Relaxed structures from a DFT study of an O dangling bond (backed by one Si) near the interface of SiO2 on Si(001) (model 2)

They can include metastable forms and reference structures, such as a clean host or a free molecule. Learned potentials proposed many of the starting structures, and made any amorphous part.

A periodic cell (H5O84Si167, net moment 1 μB), relaxed in HSE06:
256
Lattice="12.1738 0 0 0 12.1738 0 0.0833 -0.0539 29.9199" pbc="T T T"
H 12.118 8.159 0.063
Si 9.048 6.95 0.208
Si 7.031 10.74 0.565
Si 4.145 5.264 0.699
O 7.835 7.901 0.723
Si 0.931 0.394 0.862
O 8.639 5.547 0.901
Si 10.058 2.992 1.099
O 3.97 6.819 1.098
Si 11.154 7.74 1.095
H 3.525 1.231 1.178
Si 4.915 1.756 1.235
Si 0.025 4.068 1.201
O 2.052 11.42 1.172
Si 10.914 11.624 1.299
O 3.003 9.098 1.908
Si 7.318 8.842 1.977
Si 6.154 0.052 2.229
Si 8.749 4.59 2.228
Si 1.138 2.331 2.313
Si 4.756 3.754 2.385
Si 12.064 6.048 2.447
Si 3.572 7.657 2.438
Si 9.926 1.142 2.501
Si 11.003 9.631 2.486
Si 2.526 10.558 2.475
Si 6.756 4.274 3.541
Si 5.602 8.015 3.546
Si 9.041 9.185 3.641
Si 4.365 11.495 3.63
Si 7.935 0.659 3.65
Si 2.969 3.003 3.686
Si 1.806 6.667 3.692
Si 10.288 5.455 3.815
Si 0.646 10.212 3.841
Si 11.653 1.813 3.886
Si 6.145 6.124 4.906
Si 3.688 1.163 4.981
Si 7.321 2.481 4.997
Si 9.653 7.342 5.048
Si 4.95 9.724 5.042
Si 8.503 10.994 5.029
Si 2.401 4.837 5.05
Si 0.058 12.102 5.132
Si 10.979 3.657 5.162
Si 1.236 8.416 5.169
Si 4.301 5.477 6.308
Si 1.904 0.561 6.418
Si 5.498 1.832 6.352
Si 9.123 3.033 6.431
Si 7.872 6.698 6.41
Si 11.514 7.881 6.433
Si 3.111 9.089 6.409
Si 6.72 10.363 6.419
Si 10.347 11.538 6.409
Si 0.627 4.271 6.485
Si 6.108 0.017 7.742
Si 4.891 3.659 7.716
Si 3.692 7.267 7.746
Si 9.752 1.193 7.762
Si 1.261 2.397 7.767
Si 8.512 4.87 7.769
Si 12.153 6.086 7.819
Si 7.293 8.527 7.769
Si 10.95 9.724 7.779
Si 2.491 10.917 7.774
Si 7.934 0.585 9.11
Si 11.597 1.777 9.114
Si 3.078 3.036 9.111
Si 6.697 4.248 9.124
Si 1.844 6.713 9.118
Si 5.477 7.915 9.129
Si 9.121 9.117 9.122
Si 0.631 10.33 9.111
Si 4.302 11.571 9.116
Si 10.33 5.459 9.154
Si 3.678 1.202 10.486
Si 7.3 2.389 10.461
Si 10.956 3.596 10.458
Si 2.453 4.873 10.451
Si 6.111 6.098 10.471
Si 9.738 7.315 10.486
Si 1.237 8.534 10.501
Si 4.882 9.756 10.482
Si 8.539 10.945 10.483
Si 0.032 12.132 10.504
Si 9.13 2.957 11.804
Si 0.612 4.249 11.778
Si 4.285 5.482 11.807
Si 7.922 6.73 11.845
Si 11.556 7.938 11.846
Si 6.707 10.369 11.83
Si 1.87 0.564 11.865
Si 5.496 1.789 11.857
Si 3.056 9.187 11.855
Si 10.375 11.501 11.861
Si 1.258 2.44 13.124
Si 8.512 4.821 13.077
Si 12.133 6.068 13.117
Si 3.699 7.337 13.127
Si 9.722 1.132 13.198
Si 4.917 3.656 13.16
Si 7.362 8.603 13.205
Si 10.992 9.722 13.313
Si 2.441 10.943 13.337
Si 6.044 12.124 13.252
Si 11.608 1.793 14.433
Si 10.282 5.42 14.447
Si 1.811 6.741 14.36
Si 3.094 3.037 14.477
Si 6.755 4.262 14.511
Si 5.529 7.962 14.493
Si 7.883 0.513 14.583
Si 9.144 9.168 14.688
Si 4.277 11.498 14.736
Si 0.612 10.346 14.754
Si 2.557 4.983 15.661
Si 7.41 2.437 15.834
Si 10.979 3.594 15.761
Si 6.369 6.203 15.787
Si 9.411 7.111 15.842
Si 3.674 1.284 15.938
Si 12.163 0.147 15.998
Si 1.167 8.346 15.957
Si 4.869 9.566 16.1
Si 8.497 10.983 16.143
O 7.881 6.654 16.406
Si 0.624 4.483 16.915
Si 4.238 6.035 16.992
Si 11.491 7.282 17.105
Si 10.115 0.275 17.224
Si 5.571 1.988 17.173
Si 9.358 2.598 17.169
Si 1.804 0.924 17.324
Si 3.22 8.216 17.267
Si 6.751 9.967 17.531
O 12.128 5.847 17.557
O 5.323 3.342 18.037
O 6.016 0.855 18.238
H 2.172 11.978 18.224
Si 1.474 3.015 18.483
O 11.333 8.05 18.517
O 9.129 3.356 18.632
Si 4.283 4.41 18.663
O 3.006 8.501 18.876
O 2.906 3.618 18.997
Si 6.024 11.619 19.008
O 9.956 10.163 19.138
Si 7.286 8.411 19.346
O 8.838 7.871 19.425
Si 10.514 11.659 19.382
O 6.264 7.14 19.493
Si 10.259 8.642 19.539
O 4.541 11.387 19.625
O 0.5 2.954 19.776
O 12.078 11.705 19.848
O 4.892 4.943 20.06
Si 8.916 3.205 20.235
O 7.077 11.703 20.239
O 7.916 1.975 20.515
Si 2.951 8.32 20.485
O 9.659 0.059 20.633
Si 5.391 6.364 20.635
H 7.06 9.23 20.557
O 2.338 0.015 20.817
O 10.338 2.895 20.929
O 1.455 7.916 20.941
Si 8.136 0.458 21.016
O 8.257 4.489 20.977
O 4.079 7.257 20.982
O 10.989 8.662 20.968
Si 3.668 11.267 20.974
Si 11.919 2.771 21.179
O 3.262 9.728 21.19
Si 0.759 12.116 21.174
Si 12.213 7.921 21.722
O 0.194 1.334 21.755
O 11.737 6.385 21.814
O 6.321 5.989 21.915
O 4.563 11.7 22.237
O 0.138 3.865 22.282
Si 7.338 4.775 22.295
O 0.613 11.004 22.306
H 7.957 0.316 22.461
O 6.566 3.412 22.73
Si 12.008 5.289 22.95
O 0.128 8.646 23.176
O 8.227 5.196 23.588
Si 12.204 10.217 23.57
O 4.965 1.564 23.743
O 1.142 5.774 23.749
Si 4.604 0 23.774
O 10.683 10.72 23.816
O 10.79 5.292 23.991
Si 6.094 2.65 24.08
O 3.15 11.897 24.421
Si 9.412 4.791 24.623
O 5.715 11.399 24.637
O 7.319 1.883 24.823
O 9.547 3.182 24.785
O 8.186 10.587 24.819
O 5.416 6.376 24.939
O 0.943 10.524 24.877
O 6.25 8.868 24.963
Si 9.698 11.08 25.047
O 5.457 3.756 25.053
O 9.619 0.525 25.218
O 3.124 5.037 25.172
Si 1.567 5.413 25.247
Si 6.693 10.365 25.374
Si 8.81 1.912 25.457
Si 4.676 5.063 25.534
Si 2.349 11.03 25.509
O 0.743 4.073 25.703
Si 5.941 7.585 25.877
O 3.234 9.769 25.987
O 2.643 2.323 26.149
O 9.193 5.497 26.067
O 1.272 6.687 26.193
O 10.299 10.201 26.26
Si 1.209 2.911 26.729
O 7.283 7.188 26.683
O 2.083 11.912 26.839
O 0.281 1.586 26.948
O 4.781 7.921 26.948
O 8.735 2.181 27.044
O 6.622 10.506 27.003
O 4.776 5.155 27.138
Si 8.246 6.036 27.267
Si 3.679 9.012 27.352
O 11.979 8.483 27.523
Si 1.062 7.432 27.616
Si 11.105 9.86 27.603
Si 0.836 0.246 27.726
O 7.336 4.8 27.786
O 12.023 11.164 27.896
O 2.38 8.301 27.998
O 5.515 2.895 28.088
O 1.375 3.653 28.134
Si 5.801 4.478 28.167
O 5.477 0.265 28.297
O 4.396 10.035 28.391
Si 5.813 10.847 28.393
O 9.326 0.133 28.526
O 9.095 6.652 28.509
Si 8.866 1.684 28.559
O 0.889 6.224 28.7
O 9.992 9.773 28.795
Si 5.86 1.649 29.051
O 1.246 0.73 29.21
O 7.457 1.718 29.338
Si 1.345 4.762 29.294
O 9.85 2.639 29.413
O 5.502 5.096 29.622
Si 9.396 11.083 29.621
O 2.87 4.796 29.851

A periodic cell (H5O84Si167, charge +1), relaxed in HSE06:
256
Lattice="12.1738 0 0 0 12.1738 0 0.0833 -0.0539 29.9199" pbc="T T T"
H 12.147 8.181 0.112
Si 9.076 6.94 0.211
Si 7.023 10.736 0.522
Si 4.067 5.218 0.637
O 7.861 7.897 0.725
Si 0.934 0.389 0.83
O 8.649 5.55 0.926
Si 10.056 2.987 1.106
O 3.85 6.761 1.093
Si 11.162 7.739 1.109
H 3.504 1.208 1.173
Si 4.892 1.738 1.189
Si 0.015 4.08 1.216
O 2.027 11.403 1.203
Si 10.911 11.625 1.299
Si 7.307 8.847 1.939
O 2.963 9.07 1.948
Si 6.14 0.039 2.193
Si 8.733 4.578 2.235
Si 1.121 2.321 2.302
Si 4.722 3.733 2.346
Si 3.532 7.618 2.428
Si 9.906 1.124 2.508
Si 12.042 6.04 2.475
Si 10.973 9.624 2.491
Si 2.504 10.541 2.489
Si 6.718 4.258 3.517
Si 5.586 7.986 3.53
Si 7.908 0.645 3.642
Si 4.364 11.486 3.624
Si 2.954 2.983 3.669
Si 1.77 6.641 3.728
Si 9.007 9.178 3.654
Si 10.262 5.442 3.837
Si 11.639 1.81 3.88
Si 0.607 10.206 3.863
Si 6.126 6.104 4.894
Si 3.674 1.147 4.976
Si 7.295 2.47 4.984
Si 9.628 7.331 5.05
Si 4.93 9.696 5.022
Si 8.471 10.986 5.034
Si 2.397 4.803 5.054
Si 0.028 12.092 5.142
Si 10.97 3.643 5.171
Si 1.216 8.399 5.179
Si 5.48 1.824 6.349
Si 4.282 5.468 6.309
Si 1.888 0.563 6.415
Si 9.096 3.026 6.421
Si 7.835 6.691 6.416
Si 11.476 7.876 6.446
Si 3.086 9.086 6.414
Si 6.688 10.354 6.423
Si 10.318 11.534 6.42
Si 0.613 4.263 6.491
Si 6.08 0.007 7.746
Si 4.88 3.649 7.714
Si 3.674 7.253 7.746
Si 9.727 1.191 7.764
Si 1.25 2.388 7.773
Si 8.5 4.864 7.762
Si 12.147 6.079 7.819
Si 7.267 8.517 7.772
Si 10.926 9.714 7.788
Si 2.465 10.907 7.776
Si 7.91 0.583 9.111
Si 11.578 1.779 9.11
Si 3.065 3.039 9.111
Si 6.676 4.248 9.122
Si 1.821 6.72 9.123
Si 5.442 7.917 9.136
Si 9.089 9.117 9.132
Si 0.61 10.333 9.117
Si 4.275 11.577 9.121
Si 10.305 5.462 9.151
Si 2.442 4.872 10.447
Si 3.659 1.204 10.49
Si 7.284 2.391 10.456
Si 10.947 3.599 10.451
Si 6.099 6.098 10.468
Si 9.724 7.311 10.489
Si 1.217 8.531 10.51
Si 4.855 9.751 10.493
Si 8.518 10.943 10.49
Si 12.186 12.133 10.503
Si 9.111 2.964 11.799
Si 0.593 4.259 11.774
Si 4.261 5.492 11.807
Si 7.894 6.738 11.847
Si 11.533 7.951 11.85
Si 6.682 10.377 11.834
Si 1.85 0.573 11.864
Si 5.481 1.796 11.86
Si 3.025 9.199 11.868
Si 10.359 11.507 11.86
Si 1.244 2.448 13.121
Si 8.5 4.826 13.072
Si 12.119 6.074 13.114
Si 3.688 7.338 13.136
Si 9.708 1.137 13.192
Si 4.907 3.667 13.154
Si 7.348 8.607 13.21
Si 10.975 9.731 13.317
Si 2.42 10.955 13.344
Si 6.03 12.132 13.256
Si 11.592 1.802 14.431
Si 10.264 5.431 14.442
Si 1.783 6.758 14.364
Si 3.075 3.049 14.475
Si 6.734 4.272 14.513
Si 5.506 7.982 14.499
Si 7.875 0.522 14.584
Si 9.128 9.184 14.691
Si 4.263 11.511 14.738
Si 0.592 10.364 14.759
Si 2.56 5 15.656
Si 7.409 2.446 15.829
Si 10.969 3.605 15.752
Si 6.359 6.216 15.786
Si 9.402 7.123 15.84
Si 3.662 1.296 15.934
Si 12.144 0.161 16.004
Si 1.155 8.364 15.961
Si 4.86 9.586 16.111
Si 8.483 10.994 16.154
O 7.871 6.662 16.392
Si 0.615 4.49 16.91
Si 4.226 6.053 16.993
Si 11.479 7.296 17.104
Si 10.104 0.282 17.244
Si 5.564 1.998 17.172
Si 9.351 2.612 17.179
Si 1.792 0.936 17.322
Si 3.208 8.233 17.277
O 12.121 5.858 17.533
Si 6.744 9.975 17.544
O 5.329 3.366 18.009
O 5.999 0.859 18.225
H 2.175 11.987 18.212
Si 1.471 3.024 18.49
O 11.323 8.066 18.505
O 9.127 3.386 18.621
Si 4.288 4.418 18.663
O 2.993 8.496 18.877
O 2.913 3.618 18.97
Si 6.011 11.63 19.017
O 9.944 10.164 19.138
O 8.835 7.869 19.409
Si 7.285 8.408 19.361
Si 10.503 11.655 19.406
O 6.256 7.147 19.497
Si 10.254 8.644 19.547
O 4.53 11.386 19.616
O 0.496 2.972 19.768
O 12.07 11.705 19.842
O 4.892 4.951 20.051
Si 8.915 3.221 20.234
O 7.072 11.716 20.233
O 7.916 1.982 20.471
Si 2.938 8.317 20.497
O 9.645 0.056 20.646
H 7.071 9.242 20.562
Si 5.391 6.366 20.652
O 2.331 0.019 20.784
O 10.339 2.892 20.905
O 1.442 7.909 20.932
Si 8.124 0.478 21.019
O 8.258 4.499 20.975
O 4.073 7.256 20.978
O 10.986 8.651 20.966
Si 3.658 11.271 20.975
Si 11.918 2.78 21.184
O 3.254 9.731 21.179
Si 0.759 12.115 21.172
O 0.192 1.337 21.736
Si 12.207 7.908 21.737
O 11.729 6.378 21.831
O 6.324 5.984 21.917
O 4.551 11.708 22.229
O 0.14 3.872 22.274
Si 7.352 4.776 22.313
O 0.631 10.998 22.295
H 7.931 0.357 22.462
O 6.599 3.404 22.735
Si 12.026 5.287 22.978
O 0.127 8.652 23.174
O 8.255 5.209 23.585
Si 12.231 10.223 23.576
O 4.984 1.566 23.716
Si 4.61 0.009 23.774
O 1.153 5.785 23.755
O 10.721 10.75 23.822
O 10.805 5.275 24.009
Si 6.112 2.639 24.09
O 3.166 11.907 24.432
Si 9.425 4.792 24.637
O 5.741 11.391 24.597
O 7.333 1.848 24.818
O 9.531 3.186 24.808
O 8.225 10.606 24.793
O 6.311 8.866 24.937
O 0.988 10.502 24.867
O 3.238 5.233 25.038
O 5.607 6.331 24.965
O 5.503 3.747 25.064
Si 9.733 11.096 25.055
Si 1.65 5.362 25.229
O 9.644 0.535 25.251
Si 6.731 10.371 25.333
Si 8.812 1.908 25.475
Si 4.735 5.069 25.522
Si 2.399 10.992 25.51
O 0.956 3.968 25.632
Si 6.038 7.587 25.872
O 3.316 9.714 25.896
O 9.205 5.507 26.075
O 1.28 6.6 26.228
O 10.324 10.202 26.264
O 7.38 7.28 26.724
O 2.937 2.511 26.77
Si 1.445 2.888 26.8
O 0.41 1.554 26.866
O 4.855 7.904 26.923
O 2.147 11.739 26.906
O 6.659 10.524 26.967
O 8.699 2.174 27.067
O 4.791 5.171 27.131
Si 8.289 6.074 27.277
Si 3.727 8.982 27.284
O 12.033 8.504 27.519
Si 1.097 7.422 27.598
Si 11.166 9.884 27.592
Si 0.916 0.258 27.68
O 7.35 4.881 27.829
O 2.432 8.284 27.943
O 12.037 11.205 27.908
O 5.636 2.916 28.077
O 0.947 3.718 28.144
Si 5.815 4.506 28.155
O 5.479 0.262 28.271
O 4.424 10.014 28.342
Si 5.814 10.85 28.327
O 9.351 0.124 28.53
O 9.168 6.649 28.528
Si 8.857 1.666 28.57
O 0.91 6.309 28.782
O 10.043 9.763 28.796
Si 5.87 1.645 29.01
O 1.275 0.719 29.209
Si 1.267 4.78 29.258
O 7.46 1.636 29.38
O 9.824 2.627 29.442
O 5.465 5.093 29.623
Si 9.419 11.061 29.592
O 2.822 4.708 29.773

A periodic cell (H5O84Si167, charge -1), relaxed in HSE06:
256
Lattice="12.1738 0 0 0 12.1738 0 0.0833 -0.0539 29.9199" pbc="T T T"
H 12.132 8.186 0.096
Si 9.073 6.964 0.222
Si 7.036 10.747 0.541
Si 4.071 5.232 0.649
O 7.85 7.923 0.708
Si 0.936 0.403 0.833
O 8.637 5.576 0.931
Si 10.053 3.008 1.109
O 3.858 6.779 1.081
Si 11.163 7.759 1.116
H 3.508 1.22 1.169
Si 4.894 1.752 1.204
Si 0.013 4.099 1.219
O 2.039 11.421 1.186
Si 10.917 11.64 1.296
O 2.978 9.089 1.917
Si 7.312 8.853 1.958
Si 6.143 0.056 2.205
Si 8.733 4.596 2.237
Si 1.118 2.337 2.302
Si 4.72 3.749 2.357
Si 3.533 7.636 2.424
Si 9.917 1.15 2.501
Si 12.042 6.059 2.479
Si 10.99 9.651 2.495
Si 2.511 10.555 2.479
Si 6.722 4.273 3.523
Si 5.582 8.001 3.514
Si 7.918 0.659 3.637
Si 9.025 9.19 3.639
Si 4.359 11.494 3.618
Si 2.949 2.998 3.676
Si 1.785 6.668 3.714
Si 10.264 5.459 3.834
Si 0.633 10.216 3.85
Si 11.643 1.814 3.884
Si 6.123 6.121 4.894
Si 3.673 1.16 4.973
Si 7.3 2.481 4.984
Si 4.935 9.712 5.022
Si 8.483 10.998 5.025
Si 2.388 4.828 5.052
Si 9.63 7.349 5.055
Si 0.043 12.106 5.136
Si 10.966 3.655 5.164
Si 1.218 8.42 5.18
Si 5.482 1.829 6.345
Si 4.286 5.476 6.306
Si 1.892 0.561 6.418
Si 9.103 3.031 6.423
Si 7.847 6.698 6.406
Si 11.494 7.882 6.438
Si 3.1 9.09 6.407
Si 6.699 10.356 6.409
Si 10.329 11.537 6.406
Si 0.613 4.268 6.488
Si 6.09 0.012 7.734
Si 4.878 3.656 7.712
Si 3.677 7.266 7.744
Si 9.733 1.192 7.758
Si 1.248 2.395 7.769
Si 8.494 4.869 7.763
Si 12.138 6.085 7.819
Si 7.273 8.526 7.767
Si 10.932 9.725 7.781
Si 2.479 10.917 7.773
Si 7.916 0.58 9.105
Si 11.581 1.774 9.111
Si 3.065 3.035 9.111
Si 6.683 4.245 9.121
Si 1.83 6.712 9.117
Si 5.46 7.913 9.13
Si 9.103 9.114 9.121
Si 0.617 10.329 9.109
Si 4.288 11.57 9.115
Si 10.313 5.456 9.151
Si 2.44 4.871 10.45
Si 3.665 1.201 10.486
Si 7.285 2.384 10.458
Si 10.941 3.593 10.455
Si 6.097 6.095 10.47
Si 9.722 7.312 10.485
Si 1.222 8.532 10.5
Si 4.867 9.755 10.483
Si 8.523 10.942 10.482
Si 12.191 12.13 10.502
Si 9.115 2.952 11.802
Si 0.598 4.246 11.776
Si 4.272 5.479 11.807
Si 7.907 6.726 11.845
Si 11.541 7.935 11.845
Si 6.692 10.366 11.832
Si 1.856 0.561 11.864
Si 5.483 1.785 11.858
Si 3.041 9.185 11.856
Si 10.361 11.497 11.859
Si 1.244 2.437 13.124
Si 8.499 4.815 13.076
Si 12.12 6.064 13.115
Si 3.687 7.334 13.126
Si 9.708 1.127 13.197
Si 4.904 3.653 13.16
Si 7.348 8.6 13.205
Si 10.979 9.718 13.312
Si 2.428 10.941 13.338
Si 6.032 12.121 13.255
Si 11.595 1.787 14.433
Si 10.27 5.414 14.446
Si 1.799 6.736 14.358
Si 3.08 3.034 14.476
Si 6.743 4.256 14.512
Si 5.515 7.959 14.495
Si 7.872 0.508 14.586
Si 9.131 9.165 14.688
Si 4.264 11.494 14.738
Si 0.599 10.343 14.754
Si 2.543 4.979 15.662
Si 7.402 2.432 15.837
Si 10.967 3.588 15.761
Si 6.356 6.199 15.785
Si 9.4 7.106 15.839
Si 3.66 1.281 15.938
Si 12.149 0.143 16.001
Si 1.158 8.341 15.954
Si 4.858 9.563 16.105
Si 8.486 10.979 16.147
O 7.869 6.648 16.401
Si 0.612 4.478 16.918
Si 4.227 6.03 16.991
Si 11.481 7.28 17.098
Si 10.104 0.268 17.234
Si 5.559 1.982 17.173
Si 9.35 2.595 17.175
Si 1.79 0.922 17.325
Si 3.208 8.209 17.272
Si 6.743 9.961 17.536
O 12.114 5.844 17.553
O 5.316 3.34 18.032
O 5.996 0.846 18.235
H 2.161 11.974 18.221
Si 1.463 3.012 18.49
O 11.326 8.062 18.501
O 9.129 3.363 18.631
Si 4.277 4.406 18.664
O 2.989 8.483 18.878
O 2.9 3.613 18.99
Si 6.013 11.612 19.013
O 9.941 10.156 19.149
Si 7.285 8.4 19.348
O 8.836 7.858 19.41
Si 10.503 11.651 19.394
O 6.259 7.136 19.497
Si 10.255 8.634 19.539
O 4.533 11.37 19.625
O 0.495 2.952 19.781
O 12.068 11.699 19.848
O 4.887 4.939 20.057
Si 8.916 3.207 20.237
O 7.07 11.704 20.237
O 7.912 1.974 20.493
Si 2.937 8.305 20.492
O 9.646 0.053 20.64
Si 5.39 6.355 20.644
H 7.072 9.225 20.558
O 2.331 0.008 20.798
O 10.336 2.882 20.923
O 1.443 7.896 20.943
Si 8.124 0.464 21.018
O 8.26 4.489 20.978
O 4.075 7.248 20.98
O 10.985 8.639 20.963
Si 3.658 11.258 20.979
Si 11.917 2.769 21.191
O 3.247 9.719 21.183
Si 0.756 12.107 21.175
Si 12.203 7.899 21.736
O 0.19 1.325 21.75
O 11.722 6.369 21.828
O 6.324 5.978 21.914
O 4.55 11.69 22.236
O 0.137 3.862 22.284
Si 7.35 4.771 22.311
O 0.624 10.986 22.296
H 7.938 0.333 22.463
O 6.597 3.4 22.737
Si 12.02 5.282 22.979
O 0.114 8.644 23.175
O 8.25 5.21 23.584
Si 12.224 10.216 23.579
O 4.985 1.558 23.707
Si 4.607 0.002 23.777
O 1.146 5.795 23.75
O 10.715 10.749 23.825
O 10.798 5.276 24.009
Si 6.102 2.639 24.091
O 3.16 11.904 24.43
Si 9.417 4.794 24.641
O 5.736 11.39 24.607
O 7.322 1.855 24.827
O 9.522 3.187 24.804
O 8.218 10.605 24.796
O 6.306 8.866 24.945
O 0.986 10.496 24.865
O 5.479 3.751 25.049
O 3.225 5.263 25.044
O 5.599 6.331 24.973
Si 9.726 11.097 25.059
O 9.632 0.537 25.245
Si 1.636 5.385 25.233
Si 6.726 10.37 25.349
Si 8.804 1.912 25.481
Si 4.719 5.071 25.529
Si 2.394 10.994 25.515
O 0.933 3.997 25.634
Si 6.03 7.586 25.881
O 3.315 9.72 25.902
O 9.197 5.511 26.076
O 1.266 6.633 26.215
O 10.319 10.204 26.263
O 2.949 2.535 26.678
O 7.375 7.28 26.727
Si 1.463 2.902 26.78
O 0.42 1.57 26.857
O 4.846 7.908 26.928
O 2.14 11.747 26.904
O 6.659 10.523 26.978
O 8.7 2.184 27.067
O 4.787 5.169 27.134
Si 8.286 6.077 27.289
Si 3.726 8.994 27.295
O 12.029 8.521 27.52
Si 1.09 7.435 27.603
Si 11.157 9.899 27.601
Si 0.912 0.275 27.681
O 7.343 4.879 27.823
O 2.427 8.297 27.944
O 12.029 11.224 27.891
O 5.629 2.914 28.077
O 0.985 3.72 28.137
Si 5.809 4.503 28.163
O 5.494 0.267 28.278
O 4.428 10.025 28.344
Si 5.827 10.853 28.356
O 9.343 0.138 28.526
O 9.164 6.654 28.532
Si 8.86 1.681 28.578
O 0.91 6.307 28.767
O 10.034 9.783 28.795
Si 5.87 1.652 29.026
O 1.276 0.733 29.204
Si 1.272 4.78 29.264
O 7.462 1.664 29.383
O 9.828 2.65 29.434
O 5.467 5.098 29.625
Si 9.417 11.084 29.609
O 2.831 4.722 29.769
